Relaxed structures from a DFT study of the N vacancy at the threading mixed (a+c) dislocation in GaN (P63mc)

They can include metastable forms and reference structures, such as a clean host or a free molecule. Learned potentials proposed many of the starting structures, and made any amorphous part.

The defect in the dipole's cell (Ga336N335, net moment 1 μB), relaxed in r2SCAN:
671
Lattice="19.2073 -19.3712 2.4399 18.9034 19.3712 -3.2153 0 0 10.3674" pbc="T T T"
N 16.964 11.991 -1.863
N 21.723 9.213 -1.769
N 20.178 11.983 -1.753
N 23.344 11.993 -1.786
N 15.489 14.843 -1.804
N 18.735 14.77 -1.655
Ga 13.685 10.153 -1.551
N 21.925 14.762 -1.633
Ga 28.055 7.471 -1.467
Ga 26.459 10.167 -1.357
N 20.625 17.538 -1.431
N 17.448 17.577 -1.443
Ga 16.902 10.114 -1.273
Ga 15.347 12.942 -1.314
Ga 24.93 7.424 -1.185
Ga 23.31 10.157 -1.171
Ga 24.943 12.916 -1.178
Ga 26.657 4.72 -1.105
Ga 18.558 7.348 -1.138
Ga 21.772 7.387 -1.079
Ga 20.124 10.132 -1.144
Ga 18.58 12.898 -1.124
Ga 21.78 12.906 -1.085
Ga 17.161 15.7 -0.998
Ga 20.351 4.613 -0.91
Ga 23.534 4.649 -0.933
Ga 20.364 15.672 -0.936
Ga 28.6 2.096 -0.8
Ga 25.457 1.917 -0.692
Ga 19.08 18.454 -0.714
Ga 35.313 0.986 -0.649
Ga 32.183 1.268 -0.643
Ga 19.142 1.825 -0.622
Ga 22.302 1.868 -0.632
Ga 30.301 -0.516 -0.509
Ga 27.347 -0.801 -0.359
N 32.514 4.771 -0.396
Ga 24.214 -0.888 -0.333
N 7.069 4.638 -0.284
Ga 34.142 3.806 -0.17
Ga 12.847 0.542 -0.128
N 10.345 4.573 -0.116
N 8.857 7.392 -0.067
Ga 26.209 -3.636 0.001
Ga 9.875 0.842 0.029
Ga 3.555 0.919 0.048
Ga 6.723 0.912 0.037
N 31.331 -4.407 0.14
N 10.524 10.2 0.095
Ga 29.487 -3.583 0.209
N 12.119 7.318 0.217
Ga 16.794 -3.791 0.318
Ga 5.434 3.694 0.26
Ga 8.646 3.663 0.328
N 13.714 4.405 0.4
N 29.584 4.811 0.36
Ga 7.206 6.466 0.45
N 13.73 10.167 0.421
N 28.007 7.468 0.473
Ga 11.922 3.575 0.553
Ga 10.426 6.41 0.636
N 15.336 7.275 0.591
N 26.418 10.182 0.588
Ga 31.283 -6.312 0.734
N 12.205 -4.759 0.732
N 16.926 10.118 0.693
N 15.383 12.964 0.654
Ga 15.403 -6.572 0.839
Ga 31.215 4.052 0.791
N 26.626 4.688 0.836
N 18.577 7.327 0.826
N 24.911 7.416 0.76
N 20.125 10.134 0.814
N 23.29 10.165 0.78
N 18.58 12.918 0.836
N 24.901 12.945 0.771
N 10.643 -7.42 0.895
N 17.14 4.501 0.931
N 21.775 7.374 0.875
Ga 12.084 9.198 0.864
N 21.757 12.928 0.869
N 33.48 -1.653 1.009
N 23.542 4.623 1.019
Ga 13.675 6.284 1.016
Ga 29.633 6.622 0.966
N 17.145 15.732 0.963
N 20.33 15.706 1.021
Ga 13.855 -9.246 1.082
N 28.634 2.023 1.143
N 20.377 4.58 1.05
Ga 28.03 9.28 1.087
Ga 13.706 12.038 1.076
N 7.556 -7.388 1.245
Ga 13.847 -4.044 1.191
Ga 15.285 9.165 1.19
N 19.036 18.496 1.24
Ga 12.279 -6.569 1.343
N 9.224 -4.66 1.272
Ga 33.123 -3.548 1.254
N 35.33 1.04 1.311
N 32.204 1.355 1.287
N 19.171 1.78 1.337
N 22.333 1.835 1.324
N 25.489 1.88 1.263
Ga 26.519 6.535 1.341
N 30.294 -0.548 1.405
N 16.012 1.633 1.354
Ga 16.96 6.396 1.406
Ga 18.519 9.196 1.407
Ga 24.889 9.25 1.355
Ga 16.943 11.976 1.353
Ga 23.345 11.992 1.447
Ga 15.472 14.793 1.402
Ga 10.696 -9.215 1.519
N 6.16 -4.608 1.499
Ga 28.221 3.852 1.471
Ga 23.384 6.481 1.529
Ga 21.726 9.225 1.461
Ga 20.164 11.976 1.473
N 11.196 -1.98 1.564
N 24.239 -0.922 1.622
N 27.362 -0.845 1.589
Ga 15.614 3.507 1.592
Ga 20.2 6.45 1.552
Ga 18.711 14.746 1.566
Ga 21.906 14.747 1.597
N 8.052 -1.847 1.684
N 14.758 -1.368 1.703
N 17.903 -1.057 1.722
N 21.081 -0.963 1.658
Ga 35.143 -0.845 1.741
Ga 18.82 3.653 1.746
Ga 25.151 3.739 1.69
Ga 9.164 -6.495 1.789
N 4.89 -1.832 1.76
N 12.83 0.571 1.802
Ga 22.009 3.7 1.771
N 34.129 3.887 1.776
Ga 17.424 17.54 1.782
Ga 20.596 17.515 1.796
Ga 10.829 -3.817 1.853
N 23.027 -3.711 1.935
Ga 32.114 -0.573 1.869
N 19.873 -3.748 2.018
N 26.226 -3.674 1.961
N 3.58 0.943 2.004
N 6.747 0.94 1.992
N 9.889 0.883 1.98
Ga 23.962 0.95 2.04
Ga 27.135 1.033 1.972
Ga 30.309 1.421 1.981
N 23.058 -14.727 2.12
Ga 7.764 -3.705 2.137
N 29.466 -3.554 2.136
Ga 17.67 0.83 2.105
Ga 20.805 0.911 2.076
Ga 33.829 2.038 2.1
N 19.887 -14.72 2.187
N 24.822 -11.972 2.248
N 21.623 -6.486 2.184
N 24.815 -6.462 2.16
Ga 14.652 0.578 2.249
N 5.459 3.718 2.218
N 21.625 -11.98 2.267
N 23.268 -9.226 2.256
N 26.485 -9.203 2.312
N 28.056 -6.409 2.306
N 16.771 -3.878 2.256
Ga 4.631 -3.691 2.256
Ga 29.02 -1.683 2.314
N 8.677 3.698 2.29
N 16.773 -14.644 2.382
N 18.472 -11.962 2.432
N 20.094 -9.243 2.359
N 18.476 -6.534 2.374
Ga 19.553 -1.882 2.437
Ga 22.712 -1.84 2.375
Ga 25.871 -1.795 2.358
Ga 12.872 -1.392 2.406
Ga 9.699 -1 2.385
N 7.228 6.486 2.41
Ga 19.589 -18.447 2.518
Ga 16.39 -2.032 2.533
Ga 3.342 -0.923 2.488
Ga 6.514 -0.929 2.451
N 11.952 3.595 2.509
N 16.939 -9.25 2.625
N 31.114 3.732 2.6
N 10.462 6.428 2.603
Ga 21.463 -15.684 2.72
N 31.352 -6.312 2.708
Ga 21.489 -4.622 2.684
Ga 24.66 -4.587 2.651
Ga 11.557 1.701 2.711
Ga 2.03 1.847 2.73
Ga 8.377 1.818 2.723
Ga 5.201 1.85 2.709
Ga 18.323 -15.671 2.832
Ga 23.218 -12.909 2.849
N 15.333 -11.93 2.766
Ga 23.237 -7.372 2.837
N 15.343 -6.553 2.778
Ga 27.91 -4.505 2.763
N 12.119 9.192 2.837
Ga 20.058 -12.917 2.939
Ga 21.696 -10.153 2.935
Ga 24.873 -10.128 2.906
Ga 20.09 -7.407 2.95
Ga 26.441 -7.332 2.888
Ga 18.388 -4.679 2.858
Ga 7.092 4.612 2.938
Ga 32.7 4.709 2.909
N 29.577 6.502 2.901
Ga 28.083 -10.117 3.031
N 13.791 -9.23 3.023
N 13.728 -3.775 3.011
N 13.739 6.296 2.994
N 27.984 9.23 3.027
N 13.726 12.055 3.048
Ga 18.554 -10.157 3.121
Ga 29.678 -7.28 3.134
Ga 10.354 4.53 3.097
Ga 8.848 7.376 3.15
Ga 16.939 -12.875 3.183
N 12.204 -11.882 3.229
Ga 16.971 -7.433 3.24
N 33.136 -3.525 3.215
N 15.317 9.165 3.161
N 12.216 -6.521 3.282
Ga 15.319 -4.715 3.334
N 26.468 6.488 3.283
N 24.863 9.23 3.301
Ga 10.489 10.187 3.306
N 16.966 11.988 3.32
Ga 31.404 -4.458 3.376
N 28.15 3.77 3.406
N 16.989 6.377 3.372
Ga 12.081 7.293 3.427
N 18.536 9.192 3.368
N 21.722 9.215 3.415
N 20.177 11.985 3.431
N 23.344 11.994 3.398
N 15.499 14.83 3.372
Ga 15.417 -10.135 3.458
N 10.642 -9.199 3.459
N 15.548 3.519 3.529
N 20.194 6.426 3.51
N 23.355 6.449 3.48
N 18.732 14.774 3.529
Ga 13.829 -12.801 3.6
N 25.094 3.688 3.638
Ga 13.762 4.418 3.64
Ga 29.794 4.703 3.636
Ga 13.684 10.153 3.632
N 21.924 14.764 3.551
Ga 13.844 -7.435 3.68
N 9.107 -6.46 3.732
N 35.1 -0.808 3.694
N 18.78 3.622 3.705
N 21.963 3.659 3.725
Ga 28.07 7.436 3.713
N 17.431 17.587 3.744
N 10.735 -3.736 3.788
N 32.1 -0.522 3.812
Ga 15.302 7.285 3.802
Ga 26.464 10.158 3.828
N 20.617 17.542 3.753
Ga 12.275 -10.092 3.892
N 27.062 0.976 3.928
N 30.217 1.306 3.9
Ga 16.902 10.112 3.91
Ga 15.349 12.933 3.87
Ga 12.351 -4.72 3.978
N 20.751 0.862 4.029
N 23.898 0.898 3.995
Ga 18.557 7.348 4.046
Ga 24.929 7.424 3.999
Ga 20.123 10.133 4.04
Ga 23.31 10.158 4.013
Ga 24.944 12.914 4.006
Ga 10.712 -7.406 4.141
N 7.699 -3.658 4.083
N 17.621 0.79 4.054
N 33.812 2.118 4.053
Ga 17.092 4.554 4.144
Ga 26.641 4.72 4.084
Ga 21.769 7.388 4.105
Ga 18.58 12.9 4.059
Ga 21.78 12.908 4.099
N 4.581 -3.653 4.208
Ga 33.459 -1.727 4.199
N 14.615 0.551 4.183
Ga 17.158 15.704 4.187
Ga 20.362 15.675 4.248
N 22.661 -1.891 4.329
N 25.825 -1.85 4.314
N 28.963 -1.763 4.277
N 12.82 -1.322 4.341
N 9.64 -0.951 4.345
Ga 20.346 4.613 4.274
Ga 23.525 4.649 4.252
N 19.502 -1.936 4.391
N 3.291 -0.882 4.442
N 6.457 -0.884 4.406
Ga 28.562 2.079 4.381
N 19.611 -18.417 4.475
Ga 7.581 -7.385 4.487
Ga 9.254 -4.686 4.516
N 16.387 -2.11 4.484
Ga 35.291 0.988 4.536
Ga 32.108 1.378 4.481
Ga 25.445 1.914 4.485
Ga 19.07 18.458 4.47
N 21.438 -4.663 4.635
N 24.631 -4.623 4.611
Ga 30.325 -0.538 4.607
Ga 15.986 1.715 4.576
Ga 19.14 1.825 4.561
Ga 22.297 1.867 4.551
N 21.483 -15.661 4.674
Ga 6.154 -4.622 4.735
N 27.899 -4.561 4.729
N 11.493 1.782 4.669
N 1.978 1.887 4.685
N 5.155 1.889 4.664
N 8.336 1.864 4.679
N 18.334 -15.64 4.781
N 23.227 -12.893 4.804
N 23.215 -7.389 4.792
N 18.311 -4.736 4.803
Ga 11.145 -2.067 4.798
Ga 27.35 -0.809 4.816
N 32.576 4.818 4.828
N 20.052 -12.9 4.888
N 21.68 -10.151 4.886
N 24.877 -10.126 4.864
N 20.043 -7.426 4.897
N 26.443 -7.349 4.852
Ga 8.021 -1.881 4.911
Ga 14.731 -1.281 4.941
Ga 17.882 -0.993 4.944
Ga 21.055 -0.925 4.885
Ga 24.213 -0.89 4.85
N 7.07 4.639 4.9
N 28.107 -10.117 4.997
Ga 4.862 -1.853 4.988
N 16.911 -12.852 5.121
N 18.518 -10.156 5.065
N 29.715 -7.296 5.108
Ga 12.846 0.542 5.056
Ga 34.172 3.825 5.064
N 10.345 4.573 5.067
N 8.858 7.392 5.117
Ga 18.074 -17.501 5.236
N 16.901 -7.463 5.182
Ga 23.005 -3.679 5.162
Ga 26.203 -3.641 5.184
Ga 9.875 0.842 5.213
Ga 3.553 0.919 5.232
Ga 6.722 0.913 5.221
Ga 23.097 -14.753 5.349
N 15.2 -4.807 5.272
N 31.317 -4.408 5.312
Ga 19.86 -3.707 5.25
N 10.524 10.202 5.279
Ga 19.945 -14.754 5.422
N 15.361 -10.149 5.397
Ga 21.623 -6.46 5.416
Ga 24.798 -6.435 5.386
Ga 29.465 -3.568 5.374
Ga 5.434 3.694 5.444
N 12.119 7.318 5.401
N 13.771 -12.834 5.537
Ga 21.658 -11.99 5.5
Ga 24.835 -11.98 5.474
Ga 23.274 -9.217 5.486
Ga 26.472 -9.197 5.535
Ga 28.019 -6.387 5.525
Ga 16.791 -3.794 5.503
Ga 8.646 3.664 5.512
Ga 16.848 -14.701 5.608
Ga 20.121 -9.235 5.595
N 13.766 -7.473 5.62
Ga 18.497 -6.504 5.614
N 13.713 4.405 5.584
N 29.73 4.674 5.604
Ga 7.206 6.467 5.634
N 13.731 10.165 5.604
Ga 18.528 -11.981 5.672
Ga 11.921 3.576 5.736
N 28.036 7.427 5.652
N 12.208 -10.136 5.83
Ga 10.426 6.41 5.82
N 15.337 7.275 5.775
N 26.43 10.166 5.773
N 15.385 12.963 5.839
Ga 16.989 -9.258 5.867
Ga 31.278 -6.309 5.911
N 12.202 -4.766 5.916
N 24.923 7.409 5.946
N 16.927 10.117 5.877
Ga 15.407 -11.96 6.001
Ga 15.399 -6.579 6.023
N 26.646 4.678 6.027
N 18.578 7.327 6.01
Ga 12.084 9.198 6.048
N 20.127 10.132 5.997
N 23.295 10.161 5.964
N 18.582 12.916 6.019
N 24.905 12.939 5.954
N 10.646 -7.435 6.079
Ga 31.387 3.863 6.073
N 17.14 4.501 6.114
Ga 29.671 6.54 6.093
N 21.778 7.372 6.06
N 21.759 12.926 6.053
N 17.148 15.731 6.147
N 33.47 -1.677 6.171
N 20.378 4.58 6.234
N 23.547 4.622 6.204
Ga 13.676 6.284 6.199
N 20.332 15.705 6.205
Ga 13.85 -9.261 6.269
N 28.602 1.973 6.336
Ga 28.044 9.251 6.26
Ga 13.711 12.033 6.26
N 7.557 -7.393 6.43
Ga 13.845 -4.052 6.374
Ga 33.118 -3.604 6.402
N 25.475 1.878 6.443
N 31.937 1.953 6.35
Ga 15.286 9.164 6.374
N 19.04 18.496 6.423
Ga 12.294 -11.927 6.479
Ga 12.278 -6.577 6.527
N 9.224 -4.665 6.455
N 35.249 1.052 6.503
N 16.011 1.633 6.538
N 19.169 1.78 6.52
N 22.328 1.836 6.507
Ga 26.535 6.525 6.522
Ga 24.895 9.245 6.537
Ga 16.945 11.975 6.538
N 30.332 -0.565 6.558
Ga 28.256 3.824 6.61
Ga 16.961 6.396 6.59
Ga 18.52 9.196 6.591
Ga 21.728 9.224 6.645
Ga 23.348 11.99 6.631
Ga 15.478 14.793 6.592
Ga 10.701 -9.236 6.701
N 6.16 -4.609 6.683
N 11.196 -1.983 6.748
Ga 20.203 6.45 6.736
Ga 23.39 6.48 6.712
Ga 20.165 11.975 6.657
N 21.08 -0.963 6.842
N 24.238 -0.921 6.805
N 27.359 -0.843 6.768
Ga 15.615 3.507 6.776
Ga 18.714 14.744 6.75
Ga 21.908 14.746 6.78
N 4.888 -1.831 6.944
N 8.051 -1.849 6.868
N 14.759 -1.367 6.887
N 17.903 -1.056 6.906
Ga 35.12 -0.84 6.928
Ga 18.821 3.653 6.93
Ga 25.16 3.737 6.869
Ga 9.167 -6.502 6.972
Ga 10.829 -3.82 7.037
N 12.829 0.57 6.986
Ga 22.011 3.7 6.954
N 34.103 3.925 7.013
Ga 17.434 17.537 6.966
Ga 20.6 17.514 6.98
N 23.026 -3.711 7.118
N 26.222 -3.675 7.145
Ga 32.038 -0.923 7.135
Ga 30.25 1.3 7.124
N 18.016 -17.455 7.194
N 19.873 -3.747 7.201
N 3.57 0.945 7.188
N 6.743 0.94 7.176
N 9.888 0.882 7.164
Ga 23.954 0.951 7.224
Ga 27.104 1.03 7.163
N 23.059 -14.726 7.304
N 24.815 -6.462 7.344
Ga 7.765 -3.707 7.321
N 29.446 -3.529 7.296
Ga 17.669 0.831 7.289
Ga 20.802 0.912 7.26
Ga 33.752 2.086 7.273
N 19.892 -14.719 7.372
N 24.823 -11.971 7.432
N 23.268 -9.226 7.44
N 21.624 -6.486 7.368
N 16.771 -3.878 7.44
Ga 4.631 -3.691 7.44
Ga 14.651 0.579 7.433
N 5.456 3.718 7.402
N 21.627 -11.979 7.451
N 20.095 -9.242 7.542
N 26.486 -9.201 7.497
N 28.059 -6.404 7.491
Ga 25.866 -1.799 7.54
Ga 28.986 -1.683 7.503
N 8.675 3.698 7.474
N 16.786 -14.64 7.553
N 18.477 -11.958 7.616
N 18.476 -6.532 7.557
Ga 19.553 -1.882 7.62
Ga 22.711 -1.841 7.558
Ga 12.873 -1.395 7.589
Ga 9.699 -1.002 7.569
Ga 6.513 -0.93 7.634
N 7.227 6.485 7.594
Ga 19.583 -18.448 7.704
Ga 16.39 -2.031 7.716
Ga 3.338 -0.922 7.672
N 11.951 3.594 7.693
N 16.941 -9.245 7.808
Ga 24.659 -4.587 7.836
N 10.462 6.428 7.787
Ga 21.465 -15.684 7.905
N 15.338 -11.916 7.942
N 31.357 -6.314 7.891
Ga 21.488 -4.621 7.867
Ga 27.914 -4.499 7.944
Ga 11.556 1.701 7.895
Ga 2.017 1.849 7.913
Ga 5.197 1.85 7.892
Ga 8.375 1.818 7.906
Ga 18.326 -15.67 8.014
Ga 23.218 -12.909 8.033
Ga 23.237 -7.372 8.021
N 15.341 -6.552 7.962
Ga 18.388 -4.678 8.042
Ga 32.455 4.763 8.026
N 29.574 6.569 8.037
N 12.12 9.193 8.021
Ga 20.059 -12.916 8.123
Ga 21.696 -10.153 8.119
Ga 24.873 -10.127 8.09
Ga 20.09 -7.406 8.133
Ga 26.443 -7.33 8.072
Ga 7.09 4.612 8.122
Ga 28.084 -10.117 8.214
N 13.789 -9.23 8.208
N 13.726 -3.775 8.193
N 13.74 6.296 8.177
N 27.983 9.247 8.204
N 13.728 12.055 8.232
Ga 18.555 -10.154 8.304
Ga 29.68 -7.279 8.319
Ga 10.353 4.53 8.28
Ga 8.848 7.376 8.333
N 15.317 9.165 8.345
Ga 16.939 -12.869 8.359
N 12.215 -11.888 8.413
Ga 16.971 -7.43 8.423
N 33.147 -3.526 8.38
N 12.214 -6.522 8.466
Ga 15.318 -4.713 8.517
N 28.199 3.768 8.548
N 26.48 6.488 8.468
N 24.865 9.229 8.485
Ga 10.49 10.187 8.49
Ga 15.419 -10.131 8.641
N 10.642 -9.204 8.64
Ga 31.446 -4.48 8.586
N 16.99 6.377 8.556
Ga 12.081 7.293 8.611
N 18.536 9.192 8.552
N 15.55 3.519 8.714
N 20.196 6.426 8.693
N 23.359 6.448 8.662
Ga 13.841 -12.801 8.799
N 25.114 3.689 8.818
Ga 13.763 4.418 8.824
Ga 29.702 4.86 8.824
Ga 13.842 -7.434 8.863
N 9.107 -6.462 8.914
N 35.107 -0.809 8.876
N 18.783 3.623 8.889
N 21.971 3.659 8.909
N 10.734 -3.737 8.972
N 32.085 -0.592 8.984
Ga 15.303 7.285 8.986
Ga 12.272 -10.1 9.07
N 27.089 0.995 9.12
N 30.3 1.382 9.069
Ga 12.351 -4.721 9.162
N 17.623 0.791 9.238
N 20.755 0.864 9.213
N 23.909 0.902 9.18
N 33.804 2.092 9.218
Ga 10.711 -7.412 9.323
N 7.7 -3.66 9.266
Ga 17.094 4.554 9.328
N 4.583 -3.655 9.391
N 28.96 -1.732 9.448
Ga 33.498 -1.739 9.432
N 14.615 0.552 9.366
N 22.663 -1.889 9.513
N 25.827 -1.843 9.495
N 12.821 -1.323 9.525
N 9.641 -0.951 9.528
N 19.504 -1.935 9.575
N 3.293 -0.883 9.626
N 6.458 -0.885 9.59
N 19.583 -18.411 9.662
Ga 7.586 -7.394 9.668
Ga 9.254 -4.688 9.699
N 16.388 -2.108 9.667
N 21.44 -4.661 9.819
N 24.636 -4.62 9.795
Ga 15.987 1.715 9.759
N 5.156 1.889 9.847
N 21.474 -15.66 9.859
Ga 6.156 -4.626 9.918
N 27.911 -4.552 9.915
N 11.494 1.782 9.853
N 1.98 1.887 9.867
N 8.336 1.864 9.863
N 18.31 -15.631 9.965
N 23.226 -12.893 9.987
N 24.878 -10.125 10.047
N 23.217 -7.387 9.975
N 26.445 -7.347 10.035
N 18.313 -4.734 9.986
Ga 11.146 -2.068 9.981
N 20.05 -12.9 10.073
N 21.681 -10.151 10.07
N 20.045 -7.425 10.08
Ga 8.022 -1.882 10.094
Ga 14.732 -1.28 10.124
Ga 17.883 -0.992 10.128
Ga 21.057 -0.924 10.069
N 18.519 -10.152 10.248
N 28.108 -10.117 10.18
Ga 4.864 -1.854 10.171
N 16.909 -12.84 10.301
N 29.718 -7.295 10.292
Ga 23.007 -3.678 10.346
Ga 18.039 -17.49 10.416
N 16.903 -7.458 10.366
Ga 19.861 -3.706 10.434
Ga 23.092 -14.753 10.533
N 15.201 -4.8 10.455
Ga 19.933 -14.754 10.605
N 15.364 -10.139 10.582
Ga 21.625 -6.459 10.6
Ga 24.8 -6.433 10.57
N 13.764 -12.772 10.745
Ga 21.657 -11.991 10.684
Ga 24.834 -11.98 10.657
Ga 23.275 -9.216 10.669
Ga 26.473 -9.196 10.718
Ga 28.022 -6.386 10.709
Ga 16.827 -14.68 10.811
Ga 20.123 -9.233 10.779
N 13.769 -7.461 10.803
Ga 18.499 -6.501 10.798
Ga 18.527 -11.977 10.854
N 12.204 -10.096 11.009
Ga 16.991 -9.252 11.05
Ga 15.412 -11.951 11.191
Ga 12.29 -11.871 11.656
N 18.021 -17.452 12.369
